Relaxed structures from a DFT study of the aqueous equilibrium C3H5N2⁺ ⇌ C3H4N2 + H⁺; ligand, in any protonation state: imidazole

They can include metastable forms and fragments. Learned potentials proposed many of the starting structures.

A dissolved species (3 C, 5 H and 2 N atoms, charge +1, singlet), relaxed in B3LYP-D4 in a continuum of water:
10
pbc="F F F"
C 0.417 1.08 0.245
C -0.521 0.41 0.98
N -0.717 -0.803 0.351
C 0.062 -0.887 -0.728
N 0.757 0.25 -0.805
H 0.866 2.061 0.374
H -1.058 0.687 1.883
H 0.121 -1.725 -1.418
H -1.362 -1.534 0.656
H 1.436 0.461 -1.537

A dissolved species with 12 outer waters (3 C, 29 H, 2 N and 12 O atoms, charge +1, singlet), relaxed in B3LYP-D4 in a continuum of water:
46
pbc="F F F"
C 0.454 3.337 -1.864
C -0.032 3.483 -0.591
N -0.011 2.229 -0.016
C 0.468 1.349 -0.896
N 0.757 2.001 -2.023
H 0.608 4.063 -2.658
H -0.384 4.359 -0.056
H 0.587 0.283 -0.728
H -0.324 1.964 0.943
H 1.125 1.526 -2.88
O 0.709 -1.072 1.887
H 0.548 -1.778 2.56
H 1.682 -0.887 1.869
O -0.094 -3.043 3.603
H -0.093 -2.79 4.538
H -1.044 -3.003 3.325
O 1.625 0.408 -4.101
H 2.518 0.593 -4.431
H 1.722 -0.397 -3.535
O -2.647 -2.889 2.63
H -2.846 -1.964 2.343
H -3.348 -3.115 3.26
O 3.362 -0.483 1.663
H 3.502 -0.289 0.701
H 3.593 0.338 2.122
O -0.805 1.061 2.366
H -0.19 0.276 2.278
H -0.652 1.43 3.248
O -0.093 -2.093 -0.554
H -0.934 -1.61 -0.749
H 0.2 -1.748 0.323
O -3.059 -0.317 1.715
H -2.321 0.261 2.032
H -3.88 0.136 1.961
O -2.479 -0.8 -0.969
H -2.493 0.045 -1.471
H -2.748 -0.569 -0.052
O 1.873 -1.654 -2.311
H 2.184 -2.523 -2.607
H 1.117 -1.831 -1.68
O 3.709 -0.059 -1.022
H 3.062 -0.64 -1.491
H 3.458 0.843 -1.272
O -2.574 1.533 -2.521
H -2.332 2.353 -2.062
H -3.482 1.686 -2.825

A dissolved species with 12 outer waters (3 C, 29 H, 2 N and 12 O atoms, charge +1, singlet), relaxed in B3LYP-D4 in a continuum of water:
46
pbc="F F F"
C 3.763 0.281 0.517
C 3.298 -0.654 1.404
N 1.948 -0.799 1.158
C 1.597 0.013 0.161
N 2.681 0.677 -0.241
H 4.756 0.693 0.367
H 3.808 -1.22 2.179
H 0.598 0.123 -0.252
H 1.265 -1.42 1.657
H 2.649 1.393 -0.998
O -0.381 -4.67 0.961
H -0.887 -4.312 0.189
H 0.446 -5.01 0.587
O -1.899 -3.447 -0.979
H -1.943 -2.565 -0.53
H -1.439 -3.284 -1.816
O -4.14 1.605 -0.961
H -4.364 0.988 -0.221
H -4.406 2.483 -0.648
O -4.517 -0.294 1.007
H -3.597 -0.654 0.95
H -4.59 0.075 1.901
O -0.561 -2.417 4.94
H -1.451 -2.12 5.189
H 0.035 -1.853 5.459
O 3.223 4.285 -3.851
H 4.188 4.178 -3.867
H 3.087 5.206 -3.577
O 1.95 2.509 -2.156
H 2.407 3.133 -2.767
H 1.314 1.978 -2.696
O -1.428 1.128 -0.954
H -0.932 1.896 -0.582
H -2.377 1.401 -0.999
O -1.974 -1.151 0.506
H -1.304 -1.412 1.181
H -1.644 -0.339 0.053
O -0.017 0.964 -3.299
H 0.253 0.043 -3.431
H -0.589 0.952 -2.49
O -0.097 -2.25 2.221
H -0.265 -2.313 3.191
H -0.151 -3.169 1.858
O 0.184 3.228 -0.157
H 0.632 3.047 0.683
H 0.873 3.076 -0.849

A dissolved species with 12 outer waters (3 C, 29 H, 2 N and 12 O atoms, charge +1, singlet), relaxed in B3LYP-D4 in a continuum of water:
46
pbc="F F F"
C 1.408 -2.99 -0.467
C 0.444 -3.378 0.425
N -0.339 -2.269 0.668
C 0.126 -1.24 -0.04
N 1.18 -1.657 -0.74
H 2.224 -3.543 -0.924
H 0.252 -4.337 0.899
H -0.281 -0.234 -0.046
H -1.144 -2.185 1.323
H 1.746 -1.015 -1.338
O 0.421 1.934 -3.08
H 0.733 2.841 -3.214
H 1.197 1.444 -2.706
O -2.365 -1.494 2.392
H -3.077 -1.001 1.911
H -2.809 -2.015 3.077
O 0.009 2.22 1.142
H -0.218 1.556 1.839
H -0.548 1.988 0.365
O 2.517 1.389 0.638
H 1.606 1.768 0.797
H 3.139 2.087 0.893
O -2.937 -0.677 -1.51
H -2.44 -1.504 -1.422
H -3.433 -0.585 -0.663
O -0.34 0.323 3.12
H -1.044 -0.328 2.91
H 0.512 -0.138 2.945
O 2.439 0.481 -1.943
H 2.591 0.886 -1.054
H 3.314 0.453 -2.396
O -1.509 1.679 -1.143
H -0.848 1.822 -1.864
H -1.928 0.806 -1.327
O 2.224 -0.648 2.518
H 2.275 -1.505 2.069
H 2.417 0.021 1.82
O -3.481 2.541 0.603
H -2.76 2.407 -0.053
H -3.04 2.917 1.38
O -4.146 -0.081 0.904
H -3.969 0.896 0.877
H -5.1 -0.18 1.043
O 4.881 0.411 -3.239
H 4.799 0.597 -4.188
H 5.303 -0.462 -3.199
